Relaxed surfaces of Cd3SiO5 (P4/nmm)

Miller indices refer to the conventional cell with roughly a = 6.8 Å, c = 5.0 Å. A slab's termination, or an adsorbate's site, needn't be the most stable one. Unless it was free, the lattice is the bulk crystal's, which may come from another functional.

A (101) slab (18 Cd, 30 O and 6 Si atoms), relaxed in r2SCAN with the first 20 atoms held:
54
Lattice="6.8265 0 0 0 8.46 0 0 0 26.4766" pbc="T T F"
Cd 1.707 0.296 11.222
Cd 5.12 0.296 11.222
O 2.121 2.561 11.427
O 4.705 2.561 11.427
Cd 0 3.045 12.089
Si 3.413 3.149 12.23
O 3.413 4.78 12.27
O 0 0.85 12.68
O 3.413 7.693 12.659
Cd 1.707 6.002 13.238
Cd 5.12 6.002 13.238
O 3.413 2.694 13.797
O 0 4.311 13.818
Si 0 0.395 14.246
O 0 7.224 14.206
Cd 3.413 0.499 14.388
O 1.292 0.983 15.05
O 5.534 0.983 15.05
Cd 1.707 3.248 15.254
Cd 5.12 3.248 15.254
O 2.066 8.267 7.408
O 4.72 8.259 7.406
Cd 2.283 6.188 7.761
Cd 6.723 0.02 8.018
Si 3.434 0.388 8.148
O 3.385 2.011 8.238
O 0.217 6.369 8.621
O 3.176 4.646 8.843
Cd 1.656 2.986 9.234
Cd 4.993 3.102 9.227
O 6.821 1.441 9.679
O 3.38 8.307 9.742
O 6.729 4.271 10.123
Si 0.034 5.909 10.154
Cd 3.461 6.107 10.449
O 5.571 6.537 10.959
O 1.294 6.446 11.061
O 4.708 5.558 15.416
O 2.158 5.467 15.518
Cd 0.048 5.897 16.027
Si 3.447 6.096 16.322
O 3.316 7.733 16.354
O 6.793 3.697 16.734
O 3.408 2.103 16.798
Cd 1.58 0.442 17.249
Cd 5.069 0.558 17.243
O 6.589 7.358 17.633
O 3.63 5.635 17.856
O 6.798 1.533 18.239
Si 0.021 3.156 18.329
Cd 3.31 3.524 18.459
Cd 5.696 5.816 18.715
O 1.306 3.745 19.071
O 5.479 3.737 19.069

A (101) slab (18 Cd, 30 O and 6 Si atoms), relaxed in r2SCAN with the first 22 atoms held:
54
Lattice="6.8265 0 0 0 8.46 0 0 0 26.2718" pbc="T T F"
O 1.292 6.491 11.017
O 5.534 6.491 11.017
Cd 1.707 0.296 11.222
Cd 5.12 0.296 11.222
O 2.121 2.561 11.427
O 4.705 2.561 11.427
Cd 0 3.045 12.089
Si 3.413 3.149 12.23
O 3.413 4.78 12.27
O 0 0.85 12.68
O 3.413 7.693 12.659
Cd 1.707 6.002 13.238
Cd 5.12 6.002 13.238
O 3.413 2.694 13.797
O 0 4.311 13.818
Si 0 0.395 14.246
O 0 7.224 14.206
Cd 3.413 0.499 14.388
O 1.292 0.983 15.05
O 5.534 0.983 15.05
Cd 1.707 3.248 15.254
Cd 5.12 3.248 15.254
O 2.075 8.154 7.415
O 4.751 8.154 7.415
Cd 1.94 5.921 7.507
Cd 4.886 5.921 7.507
Cd 0 0.141 8.003
Si 3.413 0.315 8.147
O 3.413 1.941 8.174
O 0 6.391 8.621
O 3.413 4.719 8.752
Cd 1.76 3.021 9.238
Cd 5.066 3.021 9.238
O 0 1.506 9.623
O 3.413 8.283 9.731
O 0 4.282 10.1
Si 0 5.908 10.213
Cd 3.413 6.099 10.481
O 2.127 5.47 15.387
O 4.699 5.47 15.387
Cd 0 5.87 16.229
Si 3.413 6.032 16.266
O 3.413 7.683 16.264
O 0 3.69 16.686
O 3.413 1.943 17.02
Cd 1.695 0.438 17.284
Cd 5.132 0.438 17.284
O 0 7.565 17.402
O 3.413 5.572 17.775
O 0 1.547 18.183
Si 0 3.172 18.283
Cd 3.413 3.591 18.555
O 1.358 3.633 19.009
O 5.469 3.633 19.009

A (100) slab (24 Cd, 40 O and 8 Si atoms), relaxed in r2SCAN:
72
Lattice="6.8265 0 0 0 9.9942 0 0 0 28.0329" pbc="T T F"
O 3.662 4.173 7.298
O 3.165 9.17 7.298
Cd 4.873 2.607 7.761
Cd 1.954 7.604 7.761
O 4.854 0.714 8.683
Si 3.438 4.95 8.698
O 1.973 5.711 8.683
Si 3.389 9.947 8.698
O 2.205 1.052 8.922
O 4.622 6.049 8.922
Cd 0.166 0.204 8.982
Cd 6.661 5.201 8.982
O 6.539 3.054 9.165
O 0.288 8.051 9.165
O 3.427 3.919 9.996
O 3.399 8.916 9.996
Cd 1.647 2.595 10.407
Cd 5.179 7.592 10.407
Cd 5.1 2.447 10.824
Cd 1.726 7.444 10.824
O 0.043 1 11.07
O 6.783 5.997 11.07
O 1.278 3.97 12.219
Cd 3.399 4.789 12.204
O 5.549 8.967 12.219
Cd 3.428 9.786 12.204
O 3.489 1.941 12.329
O 3.338 6.938 12.329
Si 6.816 0.001 12.355
O 5.515 4.049 12.441
Si 0.01 4.998 12.355
O 1.312 9.047 12.441
O 6.709 0.981 13.651
O 0.117 5.978 13.651
Cd 1.656 2.466 13.911
Cd 5.171 7.463 13.911
Cd 5.069 2.531 14.122
Cd 1.758 7.528 14.122
O 3.296 4.016 14.382
O 3.531 9.014 14.382
O 2.101 0.948 15.592
O 4.725 5.945 15.592
Si 3.424 -0.001 15.678
O 0.075 3.056 15.704
Si 3.403 4.996 15.678
O 6.751 8.053 15.704
Cd 6.812 0.208 15.829
O 4.691 1.027 15.813
Cd 0.015 5.205 15.829
O 2.136 6.024 15.813
O 3.456 3.997 16.962
O 3.37 8.994 16.962
Cd 1.687 2.55 17.209
Cd 5.139 7.547 17.209
Cd 5.06 2.402 17.626
Cd 1.766 7.399 17.626
O 0.014 1.078 18.037
O 6.812 6.075 18.037
O 3.126 1.943 18.868
O 3.701 6.94 18.868
O 5.618 3.945 19.111
Cd 3.579 4.794 19.051
O 1.209 8.942 19.111
Cd 3.247 9.791 19.051
Si 0.025 0.047 19.335
O 1.44 4.283 19.35
Si 6.802 5.044 19.335
O 5.386 9.28 19.35
Cd 1.459 2.39 20.272
Cd 5.367 7.387 20.272
O 0.248 0.824 20.734
O 6.578 5.821 20.734

A (110) slab (36 Cd, 60 O and 12 Si atoms), relaxed in r2SCAN:
108
Lattice="9.6541 0 0 0 9.9942 0 0 0 28.8611" pbc="T T F"
O 1.971 2.589 6.468
Cd 2.468 0.545 7.12
O 2.384 8.444 7.091
Cd 0.092 2.668 7.389
Cd 2.716 4.293 7.371
O 0.938 5.487 8.24
O 3.969 5.619 8.322
Cd 0.782 7.646 8.258
Cd 3.985 7.75 8.303
O 8.582 3.823 8.629
O 8.691 8.972 8.567
O 5.701 9.096 8.641
O 0.811 1.019 8.679
O 5.799 3.791 8.733
O 3.804 1.047 8.797
Si 9.614 4.844 9.392
Si 4.88 4.843 9.474
Si 4.794 0.052 9.626
Si 9.517 9.992 9.552
Cd 7.178 7.751 9.684
Cd 7.122 2.567 9.823
Cd 2.425 2.281 9.962
O 8.829 6.034 10.194
O 5.623 6.078 10.293
O 0.853 3.913 10.419
O 3.915 8.92 10.447
O 0.802 8.968 10.411
O 8.591 0.961 10.491
O 3.874 4.03 10.511
O 5.665 0.981 10.641
Cd 7.219 5.364 11.843
Cd 0.065 7.432 11.945
O 7.32 7.928 11.936
Cd 2.351 9.636 11.905
Cd 9.548 2.491 12.031
Cd 2.326 4.836 11.953
Cd 4.562 7.357 11.962
Cd 7.169 0.073 12.08
O 2.26 1.833 12.104
Cd 4.876 2.58 12.076
O 7.214 3.199 12.071
O 2.322 6.933 12.284
O 5.731 1.023 13.54
O 8.643 1 13.509
O 0.84 4.008 13.46
O 3.858 4.002 13.478
O 5.667 5.978 13.452
O 8.705 5.977 13.459
O 0.819 9.016 13.469
O 3.896 9.021 13.458
Cd 2.337 2.439 14.34
Cd 7.207 2.563 14.424
Si 4.766 4.994 14.406
Si 9.605 4.994 14.406
Cd 7.207 7.425 14.387
Si 4.79 9.991 14.406
Si 9.578 9.991 14.406
Cd 2.337 7.548 14.472
O 0.819 0.972 15.342
O 3.858 5.985 15.333
O 5.731 8.964 15.271
O 8.643 8.987 15.303
O 3.896 0.967 15.353
O 5.667 4.01 15.36
O 8.705 4.011 15.352
O 0.84 5.98 15.352
O 2.322 3.054 16.528
O 7.214 6.789 16.74
Cd 4.876 7.408 16.736
O 2.26 8.154 16.708
Cd 7.169 9.915 16.732
Cd 4.562 2.63 16.85
Cd 9.548 7.496 16.781
Cd 2.351 0.352 16.907
O 7.32 2.059 16.875
Cd 0.065 2.556 16.866
Cd 2.326 5.152 16.858
Cd 7.219 4.624 16.968
O 5.665 9.007 18.171
O 3.874 5.958 18.3
O 8.591 9.027 18.321
O 0.802 1.02 18.4
O 3.915 1.068 18.364
O 0.853 6.074 18.393
O 5.623 3.909 18.518
O 8.829 3.954 18.618
Cd 2.425 7.707 18.85
Cd 7.122 7.421 18.989
Cd 7.178 2.236 19.128
Si 4.794 9.936 19.186
Si 4.88 5.144 19.338
Si 9.517 9.99 19.259
Si 9.614 5.144 19.42
O 3.804 8.94 20.014
O 5.799 6.197 20.079
O 0.811 8.969 20.133
O 5.701 0.892 20.171
O 8.691 1.015 20.244
O 8.582 6.164 20.182
Cd 3.985 2.238 20.508
O 3.969 4.369 20.49
Cd 0.782 2.341 20.554
O 0.938 4.5 20.571
Cd 2.716 5.694 21.44
Cd 0.092 7.32 21.422
O 2.384 1.544 21.72
Cd 2.468 9.443 21.692
O 1.971 7.399 22.343

A (001) slab (18 Cd, 30 O and 6 Si atoms), relaxed in r2SCAN:
54
Lattice="6.8265 0 0 0 6.8265 0 0 0 29.3712" pbc="T T F"
Cd 5.391 1.978 7.749
O 0 3.413 7.725
Cd 1.436 4.849 7.749
O 5.524 0.054 8.694
O 3.467 2.111 8.694
O 3.359 4.715 8.694
O 1.302 6.772 8.694
Cd 3.413 0 9.489
Si 0 0 9.668
Si 3.413 3.413 9.668
Cd 0 3.413 9.982
O 0.022 1.284 10.688
O 2.13 3.391 10.688
O 4.697 3.435 10.688
O 6.804 5.543 10.688
O 3.413 0 11.652
Cd 1.738 1.675 12.176
Cd 5.12 1.706 12.187
Cd 1.707 5.12 12.187
Cd 5.089 5.151 12.176
O 0 3.413 12.694
O 5.531 0.008 13.695
O 3.421 2.118 13.695
O 3.406 4.709 13.695
O 1.296 6.819 13.695
Cd 3.413 0 14.534
Si 0 0 14.686
Si 3.413 3.413 14.686
Cd 0 3.413 14.838
O 0.008 1.296 15.677
O 2.118 3.406 15.677
O 4.709 3.421 15.677
O 6.819 5.531 15.677
O 3.413 0 16.677
Cd 1.706 1.707 17.185
Cd 5.151 1.738 17.196
Cd 1.675 5.089 17.196
Cd 5.12 5.12 17.185
O 0 3.413 17.719
O 5.543 0.022 18.684
O 3.435 2.13 18.684
O 3.391 4.697 18.684
O 1.284 6.804 18.684
Cd 3.413 0 19.389
Si 0 0 19.703
Si 3.413 3.413 19.703
Cd 0 3.413 19.882
O 0.054 1.302 20.677
O 2.111 3.359 20.677
O 4.715 3.467 20.677
O 6.772 5.524 20.677
O 3.413 0 21.646
Cd 1.978 1.436 21.622
Cd 4.849 5.391 21.622
